Crystal record: Cs5SrCaP3 (I-4m2)

Cs5SrCaP3 was built from K5Ca2P3 (I4/mmm; itself a randomly generated crystal) by replacing 50% of the Ca by Sr in an ordered pattern, then replacing K by Cs.

PBE: plane-wave DFT (VASP), gave the structure
PET-OMat-S+D3(BJ): machine-learned potential, relaxed for itself
SCAN: meta-GGA DFT (VASP), at the PBE geometry

Computing times, on virtual CPUs of a shared server
Method | k-points | One run
PBE (VASP) | 5×5×5 | 3.9 min on 1 CPU
SCAN (VASP) | 5×5×5 | 6.8 min on 2 CPUs
PET-OMat-S+D3(BJ) | n/a | under 1 s on 1 CPU
One run is the wall time to compute the 10-atom cell from scratch, at fixed geometry with those k-points, plus any analysis of its bands, orbitals and charges, which differs between methods.

A machine-learned potential finds that this structure, once disturbed, distorts and gains at least 17 meV per atom. The formation energy's elemental references include orthorhombic P.

Property | PBE | PET-OMat-S+D3(BJ) | SCAN
Band gap (eV) | 0.30 | n/a | 0.45
Formation energy (eV/atom) | −0.431 | −0.476 | n/a
Volume per atom (Å³) | 39.22 | 37.60 | n/a
Bulk modulus (GPa) | n/a | 21 | n/a
Harmonic-mean electron mass (m_e) | 0.443 | n/a | 0.438
Harmonic-mean hole mass (m_e) | 0.67 | n/a | 0.76

In PBE the valence edge is mainly P p; the conduction edge is mainly Cs d. In Quantum ESPRESSO, PBE gives a harmonic-mean electron mass of 0.252 m_e.

At 0 K, PET-OMat-S+D3(BJ) finds a vibration that is very soft or unstable.

The crystal is tetragonal, I-4m2 (No. 119), with a = 5.494 Å, c = 25.990 Å. Its sites are P 2a (0, 0, 0), 4e (0, 0, 0.3030); Cs 4f (1/2, 0, 0.1027), 2b (0, 0, 1/2), 4f (0, 1/2, 0.1008); Sr 2c (0, 1/2, 1/4); Ca 2d (1/2, 0, 1/4).